Relaxed structures from a DFT study of Fe on Ga's site at the prismatic stacking fault on (11-20) in GaN (P63mc)

They can include metastable forms and reference structures, such as a clean host or a free molecule. Learned potentials proposed many of the starting structures, and made any amorphous part.

A guest at one site (FeGa119N120, net moment 5 μB), relaxed in r2SCAN:
240
Lattice="10.3685 0 0 0 11.0286 0 -2.5921 0 24.0629" pbc="T T T"
Ga -0.003 0.919 0.732
N 3.228 0.92 0.732
Ga 5.182 0.919 0.732
N 8.412 0.92 0.732
N 0.636 4.596 0.732
Ga 2.589 4.596 0.732
N 5.82 4.596 0.733
Ga 7.774 4.596 0.732
Ga -0.003 6.434 0.732
N 3.228 6.434 0.732
Ga 5.182 6.434 0.732
N 8.412 6.434 0.732
N 0.636 10.11 0.732
Ga 2.589 10.11 0.732
N 5.82 10.11 0.732
Ga 7.774 10.11 0.732
N 0.636 1.838 2.323
Ga 2.589 1.839 2.323
N 5.82 1.838 2.324
Ga 7.774 1.839 2.323
Ga -0.003 3.676 2.323
N 3.228 3.677 2.324
Ga 5.182 3.676 2.324
N 8.412 3.677 2.324
N 0.636 7.353 2.323
Ga 2.589 7.353 2.323
N 5.82 7.353 2.324
Ga 7.774 7.353 2.323
Ga -0.003 9.191 2.323
N 3.228 9.191 2.323
Ga 5.182 9.19 2.324
N 8.412 9.191 2.324
Ga -0.003 0.918 3.915
N 3.228 0.921 3.915
Ga 5.181 0.918 3.915
N 8.412 0.921 3.915
N 0.636 4.594 3.915
Ga 2.589 4.597 3.915
N 5.82 4.595 3.915
Ga 7.774 4.597 3.915
Ga -0.003 6.433 3.915
N 3.228 6.435 3.915
Ga 5.181 6.433 3.915
N 8.412 6.435 3.915
N 0.636 10.109 3.915
Ga 2.589 10.111 3.915
N 5.82 10.109 3.915
Ga 7.774 10.111 3.915
N 0.636 1.836 5.508
Ga 2.59 1.842 5.507
N 5.82 1.836 5.508
Ga 7.774 1.842 5.507
Ga -0.003 3.674 5.507
N 3.228 3.68 5.507
Ga 5.182 3.674 5.507
N 8.412 3.68 5.508
N 0.636 7.35 5.508
N 5.82 7.35 5.508
Ga 2.59 7.356 5.507
Ga 7.774 7.356 5.507
Ga -0.003 9.188 5.507
N 3.228 9.194 5.508
Ga 5.182 9.188 5.507
N 8.412 9.194 5.508
Ga -0.005 0.908 7.093
N 3.228 0.928 7.098
Ga 5.179 0.908 7.094
N 8.412 0.928 7.098
N 0.636 4.588 7.098
Ga 2.587 4.608 7.093
N 5.82 4.588 7.098
Ga 7.771 4.608 7.093
Ga -0.005 6.422 7.093
N 3.228 6.442 7.098
Ga 5.179 6.422 7.094
N 8.412 6.442 7.098
N 0.636 10.102 7.098
Ga 2.587 10.122 7.093
N 5.82 10.102 7.098
Ga 7.771 10.122 7.094
N 0.647 1.834 8.68
N 5.831 1.834 8.68
Ga 2.591 1.857 8.694
Ga 7.775 1.857 8.695
Ga -0.001 3.658 8.694
N 3.239 3.681 8.678
Ga 5.183 3.658 8.695
N 8.423 3.682 8.68
N 0.647 7.348 8.68
N 5.831 7.348 8.68
Ga 2.591 7.372 8.695
Ga 7.775 7.372 8.695
Ga -0.001 9.173 8.695
N 3.239 9.196 8.68
Ga 5.183 9.172 8.695
N 8.423 9.196 8.68
Ga 0.006 0.934 10.243
Ga 5.19 0.934 10.243
N 3.248 0.976 10.247
N 8.432 0.976 10.248
N 0.655 4.54 10.246
N 5.84 4.539 10.247
Ga 2.597 4.581 10.241
Ga 7.782 4.581 10.243
Ga 0.005 6.448 10.243
Ga 5.19 6.448 10.244
N 3.248 6.49 10.247
N 8.432 6.49 10.248
N 0.656 10.054 10.247
Ga 2.598 10.096 10.243
N 5.84 10.054 10.247
Ga 7.782 10.096 10.243
Ga 2.598 0.934 12.096
Ga 7.782 0.934 12.097
N 0.656 0.976 12.093
N 5.84 0.976 12.092
N 3.247 4.537 12.088
N 8.432 4.539 12.092
Ga 0.005 4.581 12.096
Ga 5.189 4.58 12.097
Ga 2.598 6.446 12.096
Ga 7.782 6.447 12.097
N 0.656 6.489 12.092
N 5.839 6.489 12.093
Ga 0.005 10.096 12.096
N 3.248 10.054 12.091
Ga 5.19 10.095 12.097
N 8.432 10.054 12.093
Ga 0 1.857 13.646
Ga 5.184 1.856 13.645
Ga 2.591 3.656 13.642
Ga 7.776 3.657 13.644
Ga -0.001 7.371 13.644
Ga 5.183 7.371 13.645
Ga 2.59 9.172 13.643
Ga 7.775 9.172 13.645
N 3.239 1.833 13.66
N 8.424 1.833 13.66
N 0.647 3.682 13.659
N 5.832 3.68 13.659
N 3.239 7.35 13.657
N 8.423 7.348 13.66
N 0.646 9.196 13.659
N 5.831 9.196 13.66
N 0.636 0.926 15.242
Ga 2.587 0.904 15.245
N 5.821 0.927 15.241
Ga 7.772 0.907 15.246
Ga -0.006 4.609 15.245
N 3.235 4.596 15.226
Ga 5.183 4.608 15.246
N 8.411 4.588 15.241
N 0.636 6.443 15.242
Ga 2.587 6.426 15.246
N 5.821 6.444 15.243
Ga 7.772 6.424 15.247
Ga -0.005 10.12 15.247
N 3.228 10.097 15.24
Ga 5.179 10.121 15.247
N 8.413 10.101 15.242
Ga -0.003 1.837 16.835
N 3.235 1.815 16.833
Ga 5.186 1.839 16.835
N 8.411 1.833 16.834
N 0.624 3.68 16.834
Fe 2.592 3.673 16.835
N 5.822 3.679 16.834
Ga 7.778 3.673 16.835
N 8.413 7.35 16.834
Ga -0.002 7.355 16.835
N 3.229 7.35 16.834
Ga 5.182 7.356 16.835
N 0.637 9.194 16.834
Ga 2.59 9.189 16.835
N 5.82 9.195 16.834
Ga 7.774 9.188 16.835
N 0.636 0.92 18.428
Ga 2.589 0.915 18.43
N 5.822 0.92 18.429
Ga 7.774 0.917 18.428
N -1.958 4.595 18.429
Ga -0.003 4.598 18.43
N 3.235 4.604 18.444
Ga 5.186 4.598 18.429
N 0.636 6.436 18.428
Ga 2.589 6.437 18.429
N 5.822 6.437 18.427
Ga 7.774 6.434 18.428
N -1.956 10.108 18.427
Ga -0.003 10.11 18.428
N 3.228 10.105 18.43
Ga 5.181 10.111 18.428
N -1.955 1.838 20.019
Ga -0.002 1.839 20.019
N 3.228 1.838 20.02
Ga 5.182 1.839 20.02
N 0.636 3.677 20.02
Ga 2.589 3.676 20.023
N 5.822 3.676 20.021
Ga 7.774 3.676 20.021
N -1.956 7.353 20.02
Ga -0.003 7.354 20.02
N 3.228 7.355 20.022
Ga 5.181 7.354 20.02
N 0.636 9.192 20.02
Ga 2.589 9.191 20.022
N 5.821 9.192 20.019
Ga 7.774 9.191 20.02
N 0.636 0.92 21.611
Ga 2.59 0.92 21.612
N 5.821 0.92 21.612
Ga 7.774 0.919 21.611
N -1.956 4.596 21.612
Ga -0.003 4.596 21.612
N 3.228 4.595 21.616
Ga 5.181 4.596 21.612
N 0.636 6.434 21.612
Ga 2.59 6.433 21.612
N 5.82 6.434 21.611
Ga 7.773 6.433 21.611
N -1.956 10.11 21.611
Ga -0.003 10.111 21.611
N 3.228 10.111 21.613
Ga 5.182 10.11 21.611
N -1.956 1.838 23.203
Ga -0.003 1.839 23.203
N 3.228 1.838 23.204
Ga 5.182 1.839 23.203
N 0.636 3.677 23.204
Ga 2.589 3.676 23.206
N 5.82 3.677 23.203
Ga 7.774 3.677 23.203
N -1.956 7.353 23.203
Ga -0.003 7.353 23.203
N 3.228 7.353 23.204
Ga 5.181 7.353 23.203
N 0.636 9.191 23.203
Ga 2.589 9.191 23.204
N 5.82 9.191 23.203
Ga 7.774 9.191 23.203

A guest at one site (FeGa119N120, net moment 5 μB), relaxed in r2SCAN:
240
Lattice="10.3685 0 0 0 11.0286 0 -2.5921 0 24.0629" pbc="T T T"
Ga -0.003 0.918 0.733
N 3.228 0.919 0.732
Ga 5.181 0.916 0.735
N 8.413 0.919 0.734
N 0.634 4.596 0.734
Ga 2.588 4.598 0.735
N 5.826 4.605 0.749
Ga 7.777 4.597 0.734
Ga -0.003 6.435 0.732
N 3.227 6.435 0.733
Ga 5.181 6.438 0.734
N 8.413 6.436 0.732
N 0.636 10.109 0.732
Ga 2.589 10.109 0.732
N 5.819 10.106 0.735
Ga 7.773 10.11 0.733
N 0.636 1.838 2.325
Ga 2.589 1.839 2.324
N 5.82 1.837 2.325
Ga 7.773 1.839 2.325
Ga -0.003 3.676 2.325
N 3.228 3.677 2.326
Ga 5.181 3.676 2.328
N 8.413 3.676 2.326
N 0.635 7.352 2.325
Ga 2.589 7.354 2.325
N 5.819 7.355 2.327
Ga 7.772 7.353 2.324
Ga -0.004 9.19 2.324
N 3.227 9.192 2.325
Ga 5.18 9.191 2.327
N 8.412 9.191 2.325
Ga -0.003 0.918 3.916
N 3.228 0.921 3.916
Ga 5.181 0.918 3.917
N 8.412 0.921 3.917
N 0.635 4.594 3.917
Ga 2.589 4.597 3.917
N 5.819 4.593 3.921
Ga 7.772 4.596 3.916
Ga -0.004 6.432 3.916
N 3.228 6.435 3.916
Ga 5.181 6.432 3.917
N 8.411 6.435 3.916
N 0.635 10.108 3.916
Ga 2.588 10.111 3.916
N 5.82 10.109 3.918
Ga 7.773 10.111 3.916
N 0.635 1.835 5.509
Ga 2.589 1.841 5.508
N 5.82 1.835 5.51
Ga 7.773 1.841 5.509
Ga -0.003 3.673 5.509
N 3.227 3.679 5.51
Ga 5.181 3.673 5.511
N 8.412 3.679 5.51
N 0.635 7.349 5.509
N 5.819 7.349 5.51
Ga 2.589 7.355 5.508
Ga 7.773 7.355 5.508
Ga -0.003 9.188 5.508
N 3.227 9.194 5.509
Ga 5.181 9.188 5.509
N 8.412 9.194 5.509
Ga -0.006 0.907 7.095
N 3.227 0.927 7.1
Ga 5.178 0.907 7.096
N 8.411 0.927 7.1
N 0.635 4.587 7.1
Ga 2.586 4.607 7.096
N 5.819 4.587 7.102
Ga 7.77 4.607 7.095
Ga -0.006 6.422 7.095
N 3.227 6.441 7.1
Ga 5.178 6.422 7.096
N 8.411 6.441 7.1
N 0.635 10.101 7.1
Ga 2.586 10.121 7.095
N 5.819 10.101 7.101
Ga 7.77 10.121 7.095
N 0.646 1.833 8.682
N 5.83 1.833 8.682
Ga 2.59 1.856 8.697
Ga 7.774 1.856 8.697
Ga -0.002 3.658 8.697
N 3.238 3.681 8.682
Ga 5.182 3.657 8.698
N 8.422 3.681 8.682
N 0.646 7.347 8.682
N 5.83 7.347 8.682
Ga 2.59 7.371 8.697
Ga 7.774 7.371 8.697
Ga -0.002 9.172 8.697
N 3.238 9.195 8.682
Ga 5.182 9.172 8.697
N 8.422 9.195 8.682
Ga 0.005 0.933 10.245
Ga 5.189 0.933 10.245
N 3.247 0.975 10.249
N 8.431 0.975 10.249
N 0.655 4.539 10.249
N 5.839 4.539 10.25
Ga 2.597 4.581 10.245
Ga 7.781 4.58 10.245
Ga 0.005 6.448 10.245
Ga 5.189 6.447 10.245
N 3.247 6.49 10.249
N 8.431 6.489 10.249
N 0.655 10.053 10.249
Ga 2.597 10.095 10.245
N 5.839 10.053 10.25
Ga 7.781 10.095 10.245
Ga 2.597 0.934 12.098
Ga 7.781 0.934 12.098
N 0.655 0.976 12.094
N 5.839 0.976 12.094
N 3.247 4.54 12.094
N 8.431 4.54 12.094
Ga 0.005 4.582 12.098
Ga 5.189 4.582 12.098
Ga 2.597 6.449 12.098
Ga 7.781 6.449 12.098
N 0.655 6.49 12.094
N 5.839 6.49 12.094
Ga 0.005 10.096 12.098
N 3.247 10.054 12.094
Ga 5.189 10.096 12.098
N 8.431 10.054 12.094
Ga -0.002 1.857 13.646
Ga 5.182 1.857 13.647
Ga 2.59 3.658 13.646
Ga 7.774 3.658 13.646
Ga -0.002 7.372 13.646
Ga 5.182 7.372 13.647
Ga 2.59 9.172 13.646
Ga 7.774 9.173 13.647
N 3.238 1.834 13.661
N 8.422 1.834 13.661
N 0.646 3.682 13.661
N 5.83 3.682 13.661
N 3.238 7.348 13.661
N 8.422 7.348 13.661
N 0.646 9.196 13.661
N 5.83 9.196 13.661
N 0.635 0.928 15.243
Ga 2.586 0.908 15.247
N 5.819 0.928 15.243
Ga 7.77 0.908 15.248
Ga -0.006 4.607 15.247
N 3.227 4.588 15.241
Ga 5.178 4.607 15.248
N 8.411 4.588 15.243
N 0.635 6.442 15.243
Ga 2.586 6.422 15.248
N 5.819 6.442 15.243
Ga 7.77 6.422 15.248
Ga -0.006 10.122 15.248
N 3.227 10.102 15.243
Ga 5.178 10.122 15.248
N 8.411 10.102 15.243
Ga -0.004 1.842 16.835
N 3.227 1.835 16.833
Ga 5.181 1.842 16.835
N 8.411 1.836 16.834
N 0.635 3.68 16.833
Ga 2.588 3.673 16.832
N 5.819 3.68 16.834
Ga 7.773 3.674 16.834
N 3.227 7.35 16.833
N 8.412 7.35 16.834
Ga -0.003 7.356 16.835
Ga 5.181 7.356 16.835
N 0.635 9.194 16.834
Ga 2.589 9.188 16.834
N 5.819 9.194 16.834
Ga 7.773 9.188 16.835
N 0.635 0.921 18.427
Ga 2.589 0.919 18.426
N 5.82 0.921 18.427
Ga 7.773 0.918 18.427
N -1.957 4.594 18.426
Ga -0.004 4.597 18.426
N 3.227 4.594 18.422
Ga 5.18 4.597 18.427
N 0.635 6.435 18.427
Ga 2.589 6.432 18.427
N 5.819 6.435 18.427
Ga 7.772 6.433 18.427
N -1.957 10.109 18.427
Ga -0.004 10.112 18.427
N 3.227 10.11 18.426
Ga 5.181 10.111 18.427
N -1.956 1.838 20.018
Ga -0.003 1.839 20.019
N 3.228 1.838 20.018
Ga 5.181 1.839 20.018
N 0.635 3.678 20.017
Ga 2.588 3.676 20.015
N 5.821 3.676 20.017
Ga 7.773 3.676 20.018
N -1.957 7.353 20.018
Ga -0.004 7.354 20.018
N 3.227 7.355 20.016
Ga 5.18 7.354 20.019
N 0.635 9.192 20.018
Ga 2.588 9.191 20.016
N 5.82 9.192 20.018
Ga 7.773 9.191 20.019
N 0.635 0.919 21.611
Ga 2.588 0.917 21.608
N 5.821 0.919 21.609
Ga 7.774 0.918 21.61
N -1.958 4.597 21.609
Ga -0.004 4.598 21.608
N 3.234 4.605 21.594
Ga 5.185 4.597 21.609
N 0.635 6.435 21.61
Ga 2.588 6.438 21.609
N 5.821 6.436 21.611
Ga 7.773 6.435 21.611
N -1.957 10.109 21.611
Ga -0.003 10.109 21.611
N 3.227 10.106 21.608
Ga 5.18 10.11 21.611
N -1.958 1.836 23.203
Ga -0.004 1.835 23.203
N 3.234 1.819 23.203
Ga 5.185 1.836 23.203
N 0.624 3.677 23.203
Fe 2.591 3.677 23.203
N 5.821 3.677 23.203
Ga 7.777 3.677 23.203
N -1.956 7.353 23.203
Ga -0.003 7.353 23.203
N 3.228 7.353 23.203
Ga 5.181 7.354 23.203
N 0.636 9.191 23.203
Ga 2.589 9.192 23.203
N 5.819 9.192 23.203
Ga 7.773 9.191 23.203
